Relaxed structures from a DFT study of the etch step (*O)2SiF2 + FNO(g) → (*O)SiF3 + *ONO (FNO breaking the Si-O back bond) on amorphous SiO2 with 4.1 F per nm²

They can include metastable forms, forms that only their symmetry keeps from distorting, and reference structures, such as a clean host or a free molecule. Many lattices were held, and may come from another functional. Learned potentials proposed many of the starting structures, and made any amorphous part.

A slab (7 F, 6 H, 1 N, 55 O and 29 Si atoms), relaxed in r2SCAN+rVV10 with the first 34 atoms held:
98
Lattice="12.0481 0 0 -0.1842 12.0409 0 0 0 25" pbc="T T F"
H 6.495 8.504 6
H 1.397 2.37 6.221
H 5.891 4.253 6.189
H 11.44 11.547 6.235
O 0.269 11.591 6.618
O 0.771 2.226 6.933
O 8.161 3.645 7.092
H 10.633 4.226 7.212
Si 6.606 3.958 7.436
Si 6.571 8.685 7.449
Si 0.771 0.764 7.654
O 7.192 10.182 7.744
H 2.94 4.14 7.884
Si 9.444 3.98 8.027
O 5.941 2.668 8.148
O 7.549 7.546 8.092
O 5.076 8.57 8.086
O 2.237 0.405 8.21
O 6.488 5.182 8.481
O 9.145 0.083 8.704
O 11.695 0.874 8.784
O 9.067 5.368 8.81
O 3.884 10.753 8.875
O 9.703 2.679 8.951
Si 7.654 6.183 8.968
Si 7.948 10.878 9.001
Si 3.326 0.06 9.347
Si 10.2 1.178 9.301
Si 4.285 9.267 9.312
O 8.806 9.659 9.647
O 2.968 8.441 9.835
O 6.863 11.426 10.101
O 5.329 9.28 10.562
O 2.308 11.819 10.685
Si 3.014 4.301 9.332
O 3.001 5.896 9.471
O 4.469 1.167 9.661
Si 5.36 2.518 9.664
O 4.386 3.754 9.988
O 1.812 3.598 10.164
O 7.284 6.47 10.505
Si 2.834 7.027 10.581
O 6.526 2.623 10.803
O 10.34 1.078 10.902
Si 9.177 9.452 11.225
O 1.378 6.8 11.272
O 11.717 3.27 11.519
O 10.67 9.96 11.517
O 4.111 7.039 11.595
O 9.049 3.183 11.736
Si 1.281 3.318 11.671
O 8.986 7.938 11.738
Si 7.11 11.494 11.707
Si 10.45 2.357 11.901
Si 4.965 8.399 11.919
Si 7.62 2.451 11.983
Si 7.639 7.057 11.965
Si 1.994 0.285 12.135
O 7.956 0.872 12.067
O 8.154 10.347 12.099
O 1.929 1.92 12.222
O 0.322 11.771 12.345
O 6.396 7.964 12.521
O 1.621 4.591 12.653
Si 1.125 6.147 12.743
O 5.844 11.369 12.716
Si 11.414 10.57 12.813
O 3.995 9.276 12.867
O 7.931 5.881 13.05
O 11.649 6.218 13.348
O 2.745 11.627 13.265
O 10.713 1.835 13.398
O 0.214 9.33 13.415
O 7.165 2.832 13.5
O 1.941 7.183 13.705
O 10.357 11.244 13.858
Si 3.37 10.294 13.958
N 6.815 5.75 14.176
Si 1.182 8.463 14.394
Si 5.901 11.407 14.356
Si 10.284 0.694 14.451
Si 7.411 1.909 14.824
F 7.145 10.567 14.825
O 6.19 0.864 14.919
O 8.763 1.029 14.863
Si 11.204 6.641 14.863
O 9.73 7.3 14.928
O 2.308 9.498 14.893
O 4.559 10.762 14.936
O 7.271 5.299 15.114
O 0.196 7.747 15.472
F 11.184 0.844 15.73
F 11.221 5.352 15.76
F 7.417 8.033 15.788
F 7.375 2.849 16.076
Si 8.951 8.095 16.088
F 9.412 9.586 16.171
F 9.213 7.423 17.478

A slab (7 F, 6 H, 1 N, 55 O and 29 Si atoms), relaxed in r2SCAN+rVV10 with the first 34 atoms held:
98
Lattice="12.0481 0 0 -0.1842 12.0409 0 0 0 25" pbc="T T F"
H 6.495 8.504 6
H 1.397 2.37 6.221
H 5.891 4.253 6.189
H 11.44 11.547 6.236
O 0.269 11.59 6.618
O 0.771 2.226 6.933
O 8.161 3.645 7.092
H 10.634 4.226 7.212
Si 6.606 3.958 7.436
Si 6.571 8.685 7.449
Si 0.771 0.764 7.654
O 7.192 10.182 7.744
H 2.94 4.14 7.884
Si 9.444 3.98 8.027
O 5.941 2.668 8.148
O 7.549 7.546 8.092
O 5.076 8.57 8.086
O 2.237 0.405 8.21
O 6.488 5.182 8.481
O 9.145 0.083 8.704
O 11.695 0.874 8.784
O 9.067 5.368 8.81
O 3.884 10.753 8.875
O 9.703 2.679 8.951
Si 7.654 6.183 8.968
Si 7.948 10.878 9
Si 3.326 0.06 9.346
Si 10.2 1.178 9.301
Si 4.285 9.267 9.312
O 8.806 9.659 9.647
O 2.968 8.441 9.835
O 6.863 11.426 10.101
O 5.329 9.28 10.562
O 2.308 11.819 10.685
Si 3.015 4.3 9.331
O 3.002 5.894 9.475
O 4.47 1.166 9.661
Si 5.361 2.518 9.664
O 4.386 3.753 9.991
O 1.812 3.591 10.158
O 7.287 6.476 10.505
Si 2.835 7.027 10.583
O 6.531 2.623 10.798
O 10.35 1.085 10.902
Si 9.175 9.449 11.226
O 1.381 6.799 11.278
O 11.726 3.28 11.532
O 10.667 9.959 11.517
O 4.111 7.042 11.599
O 9.056 3.186 11.736
Si 1.292 3.317 11.67
Si 7.112 11.496 11.707
O 8.986 7.935 11.75
Si 10.458 2.362 11.902
Si 4.962 8.405 11.92
Si 7.627 2.449 11.976
Si 7.632 7.058 11.97
Si 1.994 0.283 12.135
O 7.966 0.872 12.058
O 8.152 10.345 12.099
O 1.933 1.918 12.221
O 0.323 11.768 12.347
O 6.395 7.978 12.518
O 1.658 4.587 12.647
Si 1.146 6.137 12.748
O 5.85 11.379 12.723
Si 11.413 10.568 12.813
O 3.993 9.283 12.867
O 7.881 5.889 13.071
O 2.746 11.632 13.267
O 10.717 1.837 13.4
O 11.678 6.175 13.372
O 0.211 9.326 13.414
O 7.162 2.828 13.489
O 1.95 7.185 13.708
O 10.357 11.245 13.857
N 6.603 5.683 14.022
Si 3.37 10.299 13.961
Si 10.283 0.694 14.45
Si 1.181 8.464 14.393
Si 5.902 11.417 14.364
Si 7.412 1.917 14.82
F 7.145 10.581 14.841
O 6.19 0.874 14.93
O 8.761 1.032 14.857
Si 11.265 6.571 14.904
O 2.305 9.503 14.893
O 4.558 10.768 14.939
O 6.936 5.285 15.031
O 9.751 7.11 15.003
O 0.201 7.745 15.474
F 7.396 7.972 15.566
F 11.176 0.842 15.733
F 11.406 5.29 15.802
Si 8.888 7.975 16.04
F 7.387 2.871 16.061
F 9.413 9.447 16.119
F 8.949 7.354 17.475
